Relaxed point defects in AlLaCaO4 (Cmcm)

Each is one defect in a periodic cell, named by the atoms that it adds and removes. Nearby atoms may have rearranged, and its site needn't be the most stable one. Unless it was free, the lattice is the bulk crystal's, which may come from another functional.

One interstitial La atom (Al12Ca12La13O48, charge +2, atomic moments summing to 0.5 μB), loosely relaxed in r2SCAN:
85
Lattice="0 0 -10.5223 7.8708 6.1223 -5.2612 7.8708 -6.1223 -5.2612" pbc="T T T"
O 11.777 -2.714 -18.369
O 11.764 3.044 -18.376
O 12.957 0.981 -17.135
Al 10.522 -2.97 -17.034
La 13.379 -1.393 -16.757
La 10.335 1.403 -16.838
O 10.496 -1.032 -16.668
O 9.181 -3.1 -15.79
O 9.135 3.136 -15.702
O 7.855 -5.044 -14.452
Al 7.894 -3.042 -14.482
Ca 10.48 -1.3 -14.36
O 7.834 -1.034 -14.446
O 13.15 -1.032 -14.378
O 10.457 1.135 -14.405
La 7.777 1.382 -14.372
La 13.086 1.373 -14.373
Al 10.468 3.172 -14.373
Ca 7.824 4.858 -14.425
O 9.168 -3.061 -13.168
O 6.527 -3.045 -13.16
O 9.16 3.13 -13.093
O 6.533 3.103 -13.041
Ca 7.856 -4.778 -11.855
Al 10.466 -3.093 -11.865
La 7.76 -1.309 -11.899
O 10.421 -1.048 -11.878
O 2.683 1.131 -11.901
Al 5.2 -3.027 -11.833
La 13.083 -1.304 -11.811
La 2.624 -1.248 -11.825
O 5.22 -1.051 -11.829
O 7.868 1.083 -11.812
O 13.1 1.109 -11.84
Ca 5.25 1.32 -11.785
Ca 10.501 1.358 -11.815
Al 7.915 3.046 -11.758
O 7.875 5.104 -11.702
O 9.08 -3.13 -10.588
O 6.489 -3.17 -10.543
O 3.888 -3.009 -10.483
O 11.725 -2.987 -10.469
O 4.007 2.99 -10.482
O 9.212 3.068 -10.469
O 6.635 3.02 -10.384
Ca 10.05 -1.392 -9.672
O 7.752 -1.087 -9.377
O 10.588 1.052 -9.378
O 13.245 -0.969 -9.28
La 13.265 1.463 -9.336
Al 7.797 -3.118 -9.216
Ca 5.263 -1.277 -9.196
O 2.592 -1.011 -9.183
La 2.61 1.341 -9.198
Al 10.517 3.059 -9.196
O 7.855 -5.041 -9.094
O 5.27 1.032 -9.123
La 7.892 1.295 -9.132
Al 5.258 2.933 -9.107
Ca 7.917 4.827 -9.087
Ca 11.521 -0.394 -7.979
O 6.534 -2.995 -7.892
O 9.198 -2.932 -7.924
O 3.927 3.052 -7.855
O 3.921 -2.97 -7.849
O 9.179 3.03 -7.827
O 6.539 3.062 -7.804
Ca 7.874 -4.755 -6.6
Al 5.247 -2.906 -6.574
La 7.89 -1.275 -6.581
O 2.618 1.083 -6.559
O 7.884 5.097 -6.562
La 2.604 -1.27 -6.502
O 5.263 -0.981 -6.519
Ca 5.249 1.338 -6.505
Al 7.804 3.168 -6.502
O 7.804 1.122 -6.41
O 6.594 -3.013 -5.287
O 3.976 -2.947 -5.222
O 6.514 3.112 -5.183
Ca 5.222 -1.245 -3.941
O 2.598 -1.026 -3.87
La 2.614 1.386 -3.899
Al 5.211 3.154 -3.875
O 5.157 1.155 -3.811

One interstitial Al atom (Al13Ca12La12O48, charge +3), loosely relaxed in r2SCAN:
85
Lattice="0 0 -10.5223 7.8708 6.1223 -5.2612 7.8708 -6.1223 -5.2612" pbc="T T T"
Ca 10.274 1.534 -17.386
La 13.341 -1.496 -17.284
Al 10.535 -3.084 -17.06
O 10.608 -0.951 -16.851
O 12.731 0.906 -16.857
Al 11.618 0.003 -15.784
O 9.2 3.052 -15.835
O 9.2 -3.051 -15.733
O 12.731 -0.902 -14.714
O 10.606 0.958 -14.719
O 7.876 -5.086 -14.509
La 7.877 1.32 -14.534
Al 10.535 3.082 -14.509
Ca 7.903 4.817 -14.545
Al 7.831 -3.166 -14.424
O 7.858 -1.087 -14.371
La 13.343 1.495 -14.284
Ca 10.278 -1.533 -14.185
O 11.777 -3.076 -13.175
O 9.254 2.914 -13.201
O 6.64 2.985 -13.234
O 3.975 3.081 -13.158
O 6.515 -3.24 -13.072
O 9.133 -3.144 -13.084
O 5.299 -1.038 -11.881
O 2.584 1.064 -11.866
Ca 5.277 1.274 -11.883
Al 7.948 2.992 -11.882
O 7.902 5.047 -11.921
Ca 7.951 -4.793 -11.791
Al 10.498 -3.106 -11.801
Al 5.213 -2.951 -11.798
La 2.604 -1.289 -11.848
La 7.846 -1.327 -11.81
La 13.086 -1.331 -11.826
O 10.483 -1.06 -11.842
O 7.876 1.046 -11.821
O 13.157 1.072 -11.798
Ca 10.524 1.324 -11.778
O 3.975 2.932 -10.561
O 6.577 3.08 -10.556
O 9.211 3.069 -10.566
O 6.579 -3.08 -10.492
O 9.212 -3.068 -10.482
O 3.976 -2.929 -10.484
Ca 10.525 -1.324 -9.269
Ca 7.951 4.792 -9.254
Al 7.949 -2.991 -9.165
Ca 5.278 -1.276 -9.163
O 2.583 -1.063 -9.179
O 13.157 -1.07 -9.247
O 7.878 -1.045 -9.226
O 5.299 1.036 -9.168
O 10.483 1.061 -9.206
La 2.605 1.286 -9.199
La 7.845 1.329 -9.237
La 13.086 1.332 -9.221
Al 5.214 2.944 -9.248
Al 10.498 3.108 -9.246
O 7.905 -5.046 -9.126
O 9.132 3.145 -7.964
O 6.514 3.239 -7.974
O 3.975 -3.081 -7.887
O 11.777 3.075 -7.872
O 6.641 -2.985 -7.812
O 9.255 -2.913 -7.847
O 7.857 1.087 -6.675
La 2.636 -1.324 -6.607
O 5.257 -1.041 -6.559
O 2.626 1.047 -6.55
Ca 5.25 1.297 -6.604
Al 7.831 3.168 -6.623
Ca 7.903 -4.817 -6.501
Al 5.262 -2.96 -6.52
La 7.878 -1.319 -6.514
O 7.874 5.088 -6.538
O 3.944 -3.054 -5.252
O 6.549 3.029 -5.322
O 3.945 3.055 -5.272
O 6.548 -3.027 -5.201
O 2.625 -1.046 -3.974
O 5.258 1.042 -3.967
Al 5.262 2.962 -4.004
Ca 5.249 -1.296 -3.919
La 2.638 1.324 -3.918

O in place of one Ca atom (Al12Ca11La12O49, charge -2), loosely relaxed in r2SCAN:
84
Lattice="0 0 -10.5223 7.8708 6.1223 -5.2612 7.8708 -6.1223 -5.2612" pbc="T T T"
O 10.544 -1.045 -17.183
Al 10.496 -3.003 -17.103
La 13.189 -1.35 -17.143
O 13.128 1.03 -17.07
Ca 10.515 1.299 -17.107
O 9.199 -2.911 -15.791
O 9.224 3.006 -15.833
O 11.82 3.028 -15.801
O 7.876 -4.852 -14.908
Al 7.87 -2.927 -14.498
Ca 10.541 -1.325 -14.459
O 13.101 -1.083 -14.461
O 10.518 1.016 -14.502
La 13.085 1.312 -14.473
La 7.87 1.424 -14.474
Al 10.485 3.048 -14.478
O 7.876 -1.016 -14.396
O 7.832 -5.822 -13.773
O 6.581 -3.112 -13.167
O 9.163 -3.113 -13.173
O 11.815 2.98 -13.155
O 6.52 2.995 -13.117
O 9.22 2.995 -13.114
Al 5.254 -3.052 -11.854
Al 10.484 -3.051 -11.854
O 5.248 -1.077 -11.883
O 10.493 -1.078 -11.882
La 2.571 -1.373 -11.829
La 13.167 -1.372 -11.822
La 7.871 -1.336 -11.841
O 2.546 1.028 -11.795
O 7.87 1.009 -11.819
O 13.199 1.029 -11.795
Ca 5.242 1.304 -11.838
Ca 10.497 1.304 -11.835
Al 7.869 3.095 -11.84
Ca 7.871 -4.857 -11.713
O 7.867 5.007 -11.564
O 6.557 -3.067 -10.525
O 9.179 -3.066 -10.528
O 3.925 3.043 -10.536
O 6.541 2.983 -10.518
O 9.193 2.987 -10.515
O 11.808 3.041 -10.54
O 7.868 -5.07 -9.205
Al 7.869 -3.088 -9.212
Ca 5.21 -1.323 -9.199
Ca 10.526 -1.322 -9.203
O 2.818 -1.097 -9.218
O 7.866 -1.074 -9.208
O 12.913 -1.101 -9.218
O 5.207 1.014 -9.243
O 10.521 1.013 -9.243
La 13.232 1.248 -9.208
La 2.523 1.255 -9.208
La 7.868 1.32 -9.212
Al 5.221 2.97 -9.219
Al 10.52 2.964 -9.219
Ca 7.871 4.757 -9.2
O 6.559 -3.073 -7.894
O 9.182 -3.072 -7.898
O 3.916 3.012 -7.904
O 6.544 2.991 -7.91
O 9.197 2.989 -7.908
O 11.826 3.01 -7.907
O 7.87 5.026 -6.789
Ca 7.872 -4.878 -6.741
O 5.191 -1.044 -6.664
Al 5.242 -3.005 -6.579
La 2.556 -1.354 -6.623
La 7.869 -1.315 -6.616
O 2.605 1.028 -6.553
O 7.868 1.021 -6.584
Ca 5.227 1.3 -6.586
Al 7.87 3.094 -6.576
O 6.534 -2.899 -5.263
O 3.916 3.02 -5.278
O 6.515 3.006 -5.312
O 5.221 1.015 -3.978
Al 5.253 3.048 -3.957
Ca 5.194 -1.329 -3.935
O 2.638 -1.081 -3.94
La 2.649 1.311 -3.947
O 3.926 2.981 -2.629

O in place of one Ca atom (Al12Ca11La12O49, charge -4), loosely relaxed in r2SCAN:
84
Lattice="0 0 -10.5223 7.8708 6.1223 -5.2612 7.8708 -6.1223 -5.2612" pbc="T T T"
Al 10.489 -3.093 -17.07
La 13.147 -1.383 -17.126
O 10.543 -1.084 -17.087
O 13.198 1.027 -17.122
Ca 10.524 1.289 -17.113
O 9.193 -3.011 -15.768
O 9.228 2.973 -15.829
O 11.813 2.974 -15.809
Ca 10.57 -1.329 -14.502
O 13.111 -1.099 -14.474
O 7.801 -1.021 -14.535
La 13.094 1.307 -14.464
La 7.863 1.406 -14.485
Al 10.477 3.079 -14.483
Al 7.91 -3.013 -14.415
O 10.514 1.012 -14.443
O 8.114 -4.821 -14.116
O 3.96 -3.043 -13.154
O 6.572 -2.955 -13.129
O 9.262 -2.763 -13.131
O 3.921 2.834 -13.078
O 6.522 2.962 -13.096
O 9.223 3.008 -13.117
O 12.867 1.13 -12.105
Ca 7.888 -4.865 -11.807
Al 5.256 -3.033 -11.847
Al 10.53 -2.94 -11.808
La 2.583 -1.361 -11.828
La 7.862 -1.321 -11.795
O 5.243 -1.044 -11.761
O 2.523 1.019 -11.762
O 7.882 1.018 -11.83
Ca 5.254 1.289 -11.791
Ca 10.523 1.289 -11.842
Al 7.875 3.09 -11.846
La 13.236 -1.259 -11.725
O 10.585 -1.032 -11.672
O 7.875 5.019 -11.65
O 6.554 -3.064 -10.512
O 9.174 -3.082 -10.527
O 14.493 -0.031 -10.492
O 3.933 3.007 -10.484
O 6.555 2.987 -10.506
O 9.195 2.991 -10.508
O 11.809 3.042 -10.541
O 2.776 -1.07 -9.278
O 7.873 -5.071 -9.218
Al 7.868 -3.126 -9.195
Ca 5.223 -1.325 -9.221
Ca 10.488 -1.323 -9.186
O 7.882 -1.076 -9.202
O 5.294 1.01 -9.161
O 10.545 0.999 -9.216
La 13.298 1.16 -9.21
La 7.878 1.306 -9.197
Al 10.546 2.922 -9.212
Al 5.247 2.993 -9.168
Ca 7.895 4.766 -9.241
La 2.538 1.28 -9.149
O 12.765 -1.224 -8.972
O 6.561 -3.063 -7.894
O 9.194 -3.069 -7.89
O 3.936 -2.948 -7.939
O 9.243 2.871 -7.905
O 3.948 3.004 -7.855
O 6.587 3.015 -7.896
O 8.114 4.957 -6.963
Al 5.226 -3.082 -6.598
La 2.572 -1.368 -6.591
La 7.843 -1.371 -6.555
O 2.546 1.011 -6.584
O 7.862 0.988 -6.581
Al 7.908 3.1 -6.589
Ca 7.898 -4.945 -6.509
O 5.273 -1.066 -6.528
Ca 5.265 1.321 -6.549
O 6.578 -3.144 -5.271
O 6.542 3.003 -5.284
O 3.919 2.957 -5.226
Ca 5.25 -1.366 -3.995
O 2.622 -1.082 -3.973
O 5.255 0.985 -3.957
La 2.613 1.293 -3.953
Al 5.235 3.016 -3.907

O in place of one Ca atom (Al12Ca11La12O49, charge -3, atomic moments summing to 0.9 μB), loosely relaxed in r2SCAN:
84
Lattice="0 0 -10.5223 7.8708 6.1223 -5.2612 7.8708 -6.1223 -5.2612" pbc="T T T"
Al 10.507 -3.067 -17.075
La 13.163 -1.384 -17.113
O 10.539 -1.083 -17.08
O 13.19 1.019 -17.108
Ca 10.517 1.292 -17.088
O 9.185 -3.05 -15.779
O 9.238 2.952 -15.818
O 11.824 2.977 -15.789
Ca 10.534 -1.339 -14.482
O 7.852 -1.027 -14.503
La 13.1 1.308 -14.467
La 7.872 1.395 -14.472
Al 10.487 3.06 -14.465
Al 7.888 -3.054 -14.431
O 13.101 -1.097 -14.449
O 10.531 1.008 -14.437
O 8.035 -4.9 -14.17
O 3.954 -3.055 -13.135
O 6.562 -2.977 -13.124
O 9.236 -2.87 -13.142
O 3.936 2.896 -13.103
O 6.529 2.955 -13.09
O 9.23 2.996 -13.101
O 12.841 1.12 -12.013
Ca 7.884 -4.871 -11.831
Al 5.26 -3.014 -11.826
Al 10.507 -3.01 -11.82
La 2.59 -1.369 -11.811
La 7.877 -1.335 -11.808
La 13.15 -1.348 -11.8
O 5.256 -1.051 -11.765
O 2.573 1.019 -11.793
O 7.894 1.008 -11.813
Ca 5.25 1.29 -11.8
Ca 10.492 1.284 -11.823
Al 7.878 3.088 -11.834
O 10.565 -1.066 -11.736
O 7.877 5.018 -11.628
O 14.361 0.231 -10.785
O 6.562 -3.077 -10.501
O 9.18 -3.092 -10.521
O 3.935 3.012 -10.493
O 6.556 2.987 -10.502
O 9.194 2.99 -10.499
O 7.887 -5.076 -9.179
Al 7.878 -3.112 -9.195
Ca 5.224 -1.323 -9.201
Ca 10.523 -1.329 -9.189
O 2.797 -1.088 -9.237
O 7.882 -1.088 -9.194
O 5.294 1.009 -9.175
O 10.567 1.004 -9.222
La 13.207 1.231 -9.159
La 2.524 1.263 -9.168
La 7.873 1.299 -9.193
Al 5.243 2.969 -9.182
Al 10.529 2.953 -9.2
Ca 7.902 4.767 -9.213
O 12.846 -1.17 -9.02
O 6.576 -3.091 -7.868
O 9.212 -3.063 -7.894
O 3.951 -3.01 -7.911
O 9.232 2.866 -7.894
O 3.937 2.979 -7.871
O 6.575 3.018 -7.888
O 8.124 4.955 -6.897
Ca 8.011 -4.879 -6.661
Al 5.237 -3.045 -6.57
La 2.57 -1.37 -6.584
O 5.265 -1.064 -6.56
O 2.553 1.019 -6.582
O 7.839 0.994 -6.561
Ca 5.279 1.299 -6.553
Al 7.906 3.096 -6.573
La 7.862 -1.36 -6.545
O 3.938 -3.045 -5.254
O 6.536 3.031 -5.29
O 6.554 -3.073 -5.239
O 3.93 2.983 -5.242
Ca 5.253 -1.352 -3.971
O 5.253 0.998 -3.971
La 2.642 1.297 -3.955
O 2.611 -1.082 -3.943
Al 5.259 3.04 -3.916

O in place of one Ca atom (Al12Ca11La12O49, charge +1, atomic moments summing to 0.9 μB), loosely relaxed in r2SCAN:
84
Lattice="0 0 -10.5223 7.8708 6.1223 -5.2612 7.8708 -6.1223 -5.2612" pbc="T T T"
La 13.032 -1.349 -17.167
Al 10.464 -3.088 -17.099
O 10.455 -1.093 -17.09
O 13.145 1.043 -17.113
Ca 10.46 1.331 -17.084
O 9.136 -3.173 -15.757
O 11.799 -3.065 -15.799
O 9.221 3.043 -15.837
Al 7.869 -2.814 -14.477
Ca 10.543 -1.285 -14.468
O 13.066 -1.06 -14.467
O 7.87 -0.999 -14.5
O 10.514 1.043 -14.519
La 13.086 1.307 -14.501
La 7.87 1.43 -14.54
Al 10.493 3.055 -14.483
O 7.874 -5.63 -14.003
O 7.847 5.301 -13.628
O 6.593 -3.095 -13.187
O 9.144 -3.097 -13.187
O 11.833 3.01 -13.158
O 6.512 2.985 -13.123
O 9.225 2.988 -13.124
O 7.87 5.193 -12.178
Al 5.248 -3.017 -11.866
Al 10.489 -3.017 -11.866
O 5.274 -1.062 -11.903
O 10.463 -1.062 -11.904
Ca 5.211 1.293 -11.868
Ca 10.524 1.294 -11.87
Al 7.869 2.95 -11.882
Ca 7.87 -4.649 -11.754
La 2.606 -1.316 -11.811
La 7.869 -1.276 -11.805
La 13.13 -1.32 -11.814
O 2.611 1.042 -11.823
O 13.125 1.041 -11.818
O 7.869 1.066 -11.774
O 6.592 3.206 -10.555
O 9.147 3.209 -10.558
O 3.955 -3.076 -10.546
O 11.785 -3.073 -10.547
O 6.562 -3.032 -10.539
O 9.176 -3.03 -10.539
O 7.87 -5.084 -9.299
O 5.281 1.082 -9.281
O 10.459 1.083 -9.283
Al 7.869 -3.089 -9.217
Ca 5.258 -1.326 -9.225
Ca 10.48 -1.326 -9.224
O 2.841 -1.069 -9.198
O 7.87 -1.053 -9.191
O 12.897 -1.068 -9.201
La 2.698 1.298 -9.196
La 7.872 1.35 -9.181
La 13.042 1.299 -9.19
Al 5.255 3.071 -9.227
Al 10.482 3.072 -9.227
Ca 7.868 4.811 -9.102
O 6.571 -3.101 -7.902
O 9.167 -3.101 -7.901
O 3.934 3.037 -7.907
O 11.803 3.037 -7.907
O 6.56 3.061 -7.913
O 9.178 3.062 -7.913
O 7.868 5.1 -6.755
Ca 7.868 -4.824 -6.694
Al 5.274 -3.088 -6.576
La 2.709 -1.347 -6.646
La 7.87 -1.318 -6.625
O 5.285 -1.093 -6.567
O 2.596 1.043 -6.592
O 7.869 1.033 -6.601
Ca 5.278 1.331 -6.562
Al 7.869 3.187 -6.565
O 3.94 -3.066 -5.275
O 6.518 3.043 -5.313
O 6.602 -3.173 -5.234
O 5.226 1.043 -3.996
La 2.653 1.31 -3.984
Al 5.245 3.053 -3.961
Ca 5.196 -1.285 -3.945
O 2.673 -1.059 -3.945
O 3.905 3.01 -2.637

O in place of one La atom (Al12Ca12La11O49, charge -1), loosely relaxed in r2SCAN:
84
Lattice="0 0 -10.5223 7.8708 6.1223 -5.2612 7.8708 -6.1223 -5.2612" pbc="T T T"
Al 10.505 -3.007 -17.096
La 13.171 -1.306 -17.114
O 10.481 -1.029 -17.055
O 13.156 1.101 -17.119
Ca 10.456 1.307 -17.04
O 9.194 -3.117 -15.788
O 11.831 -3.031 -15.796
O 9.225 3.055 -15.811
O 7.831 -5.08 -14.464
Al 7.883 -3.198 -14.474
O 8.251 -1.203 -14.516
Ca 10.622 -1.233 -14.475
O 13.157 -1.036 -14.47
O 10.738 1.048 -14.46
La 13.155 1.352 -14.468
Al 10.453 2.901 -14.469
Ca 7.873 4.698 -14.472
O 7.225 -0.227 -14.297
O 6.566 -2.979 -13.181
O 11.817 -3.024 -13.158
O 9.183 -3.12 -13.147
O 6.517 3.063 -13.123
O 9.22 3.057 -13.129
La 7.874 -1.222 -11.916
O 10.47 -1.028 -11.887
O 2.639 1.085 -11.862
Ca 5.296 1.296 -11.929
Ca 10.459 1.306 -11.903
Al 7.874 2.981 -11.89
O 7.879 5.103 -11.863
Ca 7.865 -4.789 -11.828
Al 5.251 -2.987 -11.846
Al 10.502 -3 -11.844
La 2.588 -1.308 -11.804
La 13.17 -1.301 -11.825
O 5.221 -1.025 -11.825
O 13.147 1.102 -11.826
O 7.877 1.077 -11.649
O 3.944 -3.023 -10.518
O 6.573 -3.011 -10.541
O 9.188 -3.015 -10.529
O 11.807 -2.979 -10.532
O 6.575 3.098 -10.519
O 9.189 3.086 -10.527
O 7.87 -5.036 -9.206
Al 7.875 -3 -9.215
Ca 5.224 -1.279 -9.216
Ca 10.516 -1.286 -9.217
O 2.61 -0.996 -9.208
O 7.875 -1.04 -9.213
O 13.14 -1 -9.211
O 5.237 1.076 -9.203
O 10.521 1.069 -9.204
La 2.667 1.334 -9.216
La 7.877 1.324 -9.209
La 13.114 1.347 -9.214
Al 5.267 3.043 -9.209
Al 10.489 3.045 -9.208
Ca 7.874 4.811 -9.207
O 3.942 -3.01 -7.893
O 6.566 -3.008 -7.89
O 9.177 -3.007 -7.882
O 11.796 -2.982 -7.9
O 6.564 3.085 -7.884
O 9.181 3.087 -7.892
O 7.886 1.066 -6.752
Ca 7.865 -4.787 -6.592
Al 5.254 -2.982 -6.57
La 2.589 -1.308 -6.599
O 5.244 -1.02 -6.575
O 2.64 1.084 -6.569
O 7.875 5.104 -6.552
La 7.879 -1.23 -6.519
Ca 5.293 1.303 -6.494
Al 7.873 2.975 -6.522
O 3.935 -3.029 -5.263
O 6.577 -2.992 -5.251
O 6.523 3.061 -5.288
La 2.589 1.351 -3.95
Al 5.283 2.942 -3.951
Ca 5.146 -1.242 -3.938
O 2.585 -1.044 -3.944
O 4.956 1.083 -3.943
O 3.927 -3.035 -2.625

O in place of one La atom (Al12Ca12La11O49, charge -3), loosely relaxed in r2SCAN:
84
Lattice="0 0 -10.5223 7.8708 6.1223 -5.2612 7.8708 -6.1223 -5.2612" pbc="T T T"
Al 10.499 -3 -17.093
La 13.179 -1.321 -17.109
O 13.154 1.098 -17.103
O 10.465 -1.021 -17.012
Ca 10.458 1.329 -17.017
O 9.201 -3.185 -15.795
O 11.83 -3.036 -15.789
O 9.229 3.089 -15.818
O 7.805 -5.106 -14.48
Al 7.901 -3.219 -14.47
O 8.299 -1.271 -14.476
Ca 10.644 -1.232 -14.471
O 13.155 -1.03 -14.467
O 10.734 1.061 -14.47
La 13.16 1.375 -14.47
Al 10.451 2.931 -14.468
Ca 7.872 4.652 -14.468
O 7.189 -0.295 -14.431
O 6.571 -3.008 -13.177
O 11.823 -3.036 -13.156
O 9.191 -3.204 -13.134
O 6.512 3.089 -13.116
O 9.228 3.086 -13.121
La 7.86 -1.202 -11.999
O 5.225 -1.018 -11.853
O 10.458 -1.024 -11.935
O 2.674 1.072 -11.881
Ca 5.277 1.318 -11.95
Ca 10.458 1.329 -11.914
Al 7.876 2.97 -11.895
Ca 7.866 -4.764 -11.798
Al 5.254 -2.979 -11.844
Al 10.496 -3 -11.844
La 2.582 -1.323 -11.82
La 13.179 -1.322 -11.827
O 13.149 1.097 -11.831
O 7.876 5.127 -11.84
O 7.89 1.076 -11.66
O 3.953 -3.012 -10.519
O 6.571 -2.991 -10.537
O 9.184 -2.993 -10.529
O 11.793 -2.951 -10.526
O 6.574 3.091 -10.519
O 9.186 3.084 -10.521
O 7.861 -5.036 -9.214
Al 7.876 -2.957 -9.209
Ca 5.229 -1.294 -9.212
Ca 10.508 -1.301 -9.208
O 2.627 -0.999 -9.205
O 7.873 -1.027 -9.201
O 13.132 -0.99 -9.205
O 5.24 1.066 -9.21
O 10.518 1.056 -9.214
La 2.681 1.334 -9.213
La 7.874 1.327 -9.208
La 13.12 1.352 -9.211
Al 5.273 3.03 -9.209
Al 10.484 3.029 -9.208
Ca 7.883 4.791 -9.204
O 3.951 -3.011 -7.894
O 6.567 -2.998 -7.883
O 9.178 -2.996 -7.878
O 11.788 -2.955 -7.894
O 6.568 3.084 -7.892
O 9.185 3.076 -7.893
O 7.889 1.074 -6.744
Ca 7.869 -4.766 -6.603
Al 5.254 -2.978 -6.571
La 2.58 -1.326 -6.589
O 5.233 -1.018 -6.565
O 7.876 5.126 -6.589
O 2.684 1.068 -6.532
Ca 5.277 1.317 -6.463
Al 7.875 2.967 -6.518
La 7.863 -1.207 -6.426
O 3.932 -3.038 -5.263
O 6.515 3.094 -5.295
O 6.575 -3.005 -5.245
Ca 5.114 -1.246 -3.948
O 2.584 -1.044 -3.941
O 4.946 1.101 -3.949
La 2.583 1.368 -3.949
Al 5.281 2.964 -3.947
O 3.928 -3.046 -2.626

O in place of one La atom (Al12Ca12La11O49, charge -5), loosely relaxed in r2SCAN:
84
Lattice="0 0 -10.5223 7.8708 6.1223 -5.2612 7.8708 -6.1223 -5.2612" pbc="T T T"
La 13.146 -1.394 -17.318
O 13.11 1.07 -17.115
Ca 10.536 1.348 -17.089
Al 10.388 -2.819 -17.038
O 10.363 -0.922 -16.933
O 9.325 3.099 -15.88
O 11.79 -2.957 -15.763
O 9.183 -3.005 -15.691
O 7.848 -4.999 -14.487
O 10.71 0.987 -14.473
La 13.169 1.303 -14.467
Al 10.45 2.821 -14.479
Ca 7.898 4.676 -14.484
Al 7.879 -3.044 -14.409
Ca 10.479 -1.262 -14.422
O 13.208 -1.056 -14.424
O 8.008 -1.174 -14.283
O 11.798 -3.017 -13.153
O 6.493 2.867 -13.191
O 9.194 3.065 -13.191
O 3.926 -2.968 -13.127
O 6.541 -3.036 -13.132
O 11.742 2.977 -13.141
O 9.177 -3.125 -13.029
Al 7.865 2.916 -11.957
O 7.81 5.08 -12.007
La 7.904 -1.271 -11.87
Ca 7.868 -4.8 -11.812
Al 10.552 -3.093 -11.77
Al 5.267 -3 -11.802
La 2.615 -1.287 -11.796
O 13.152 1.077 -11.791
Ca 10.506 1.324 -11.848
La 13.195 -1.377 -11.664
O 5.312 -1.057 -11.705
O 10.605 -1.082 -11.717
O 7.99 1.04 -11.673
O 2.539 1.078 -11.72
Ca 5.178 1.357 -11.685
O 6.648 -3.089 -10.554
O 6.556 3.09 -10.572
O 9.184 3.116 -10.583
O 3.994 -3.047 -10.472
O 9.294 -2.979 -10.407
O 7.873 -5.08 -9.229
Ca 5.228 -1.333 -9.226
Ca 10.559 -1.266 -9.192
O 7.823 -1.022 -9.246
O 2.614 -0.946 -9.217
O 13.047 -0.788 -9.225
O 5.201 1.086 -9.248
O 10.503 1.139 -9.209
La 2.579 1.383 -9.232
La 7.92 1.365 -9.249
La 13.112 1.458 -9.225
Al 5.257 3.146 -9.218
Al 10.494 3.164 -9.235
Ca 7.866 4.82 -9.21
Al 7.868 -2.957 -9.147
O 9.179 3.263 -7.97
O 6.488 -3.075 -7.943
O 6.561 3.046 -7.891
O 9.052 -3.008 -7.768
O 11.6 -2.814 -7.831
O 5.101 -1.079 -6.854
Ca 5.122 1.239 -6.873
O 8.205 1.175 -6.917
La 2.573 -1.333 -6.651
Al 5.231 -2.969 -6.624
O 2.58 1.044 -6.611
Al 7.949 3.003 -6.578
O 7.897 5.172 -6.578
Ca 7.85 -4.7 -6.535
La 7.751 -0.936 -6.186
O 3.938 -2.984 -5.277
O 6.539 -2.927 -5.264
O 4.143 2.747 -5.27
O 6.709 3.191 -5.272
O 6.303 0.597 -5.097
Al 5.789 2.073 -4.175
O 2.594 -1.006 -4.026
Ca 5.297 -1.138 -3.881
La 2.602 1.416 -3.804
O 4.736 0.902 -3.236

O in place of one La atom (Al12Ca12La11O49, charge -2, atomic moments summing to 0.9 μB), loosely relaxed in r2SCAN:
84
Lattice="0 0 -10.5223 7.8708 6.1223 -5.2612 7.8708 -6.1223 -5.2612" pbc="T T T"
Al 10.504 -3.002 -17.097
La 13.179 -1.324 -17.129
O 10.483 -1.024 -17.078
O 13.171 1.102 -17.129
Ca 10.462 1.323 -17.04
O 9.181 -3.052 -15.779
O 11.821 -3.029 -15.788
O 9.231 3.071 -15.818
O 7.836 -5.069 -14.466
Al 7.88 -3.2 -14.468
Ca 10.641 -1.253 -14.478
O 8.223 -1.097 -14.518
O 13.155 -1.036 -14.471
O 10.74 1.033 -14.462
La 13.146 1.356 -14.472
Al 10.445 2.889 -14.469
Ca 7.875 4.635 -14.471
O 7.28 -0.129 -14.294
O 9.179 -3.057 -13.159
O 6.577 -2.95 -13.177
O 11.817 -3.027 -13.158
O 6.512 3.073 -13.121
O 9.232 3.073 -13.12
O 10.465 -1.021 -11.87
Ca 5.285 1.321 -11.903
Ca 10.463 1.324 -11.898
Al 7.874 2.968 -11.902
Ca 7.872 -4.79 -11.832
Al 5.248 -2.987 -11.843
Al 10.502 -2.995 -11.846
La 2.574 -1.326 -11.801
La 7.874 -1.267 -11.82
La 13.178 -1.33 -11.814
O 5.236 -1.019 -11.824
O 2.612 1.091 -11.833
O 13.171 1.102 -11.811
O 7.88 5.109 -11.85
O 7.87 1.051 -11.669
O 3.948 -3.031 -10.518
O 6.57 -3.014 -10.533
O 9.181 -3.019 -10.531
O 11.794 -2.992 -10.525
O 6.571 3.082 -10.525
O 9.184 3.073 -10.526
O 7.866 -5.042 -9.21
Al 7.874 -3.038 -9.211
Ca 5.185 -1.302 -9.211
Ca 10.559 -1.305 -9.21
O 2.628 -0.982 -9.209
O 7.878 -1.048 -9.214
O 13.121 -0.984 -9.21
O 5.228 1.069 -9.211
O 10.523 1.063 -9.209
La 2.658 1.344 -9.209
La 7.873 1.353 -9.211
La 13.103 1.353 -9.207
Al 5.269 3.039 -9.21
Al 10.486 3.038 -9.208
Ca 7.875 4.786 -9.208
O 3.951 -3.022 -7.895
O 6.571 -3.016 -7.886
O 9.18 -3.016 -7.889
O 11.797 -3.004 -7.897
O 6.57 3.079 -7.892
O 9.182 3.074 -7.891
O 7.878 1.048 -6.754
Ca 7.879 -4.786 -6.585
Al 5.253 -2.98 -6.569
La 2.58 -1.331 -6.609
La 7.891 -1.263 -6.608
O 5.261 -1.016 -6.577
O 2.613 1.088 -6.582
O 7.873 5.113 -6.568
Ca 5.283 1.32 -6.512
Al 7.874 2.96 -6.514
O 3.936 -3.028 -5.262
O 6.513 3.075 -5.297
O 6.58 -2.96 -5.24
O 4.965 1.059 -3.963
Al 5.29 2.92 -3.951
Ca 5.12 -1.257 -3.93
O 2.587 -1.047 -3.946
La 2.596 1.351 -3.947
O 3.932 -3.031 -2.628
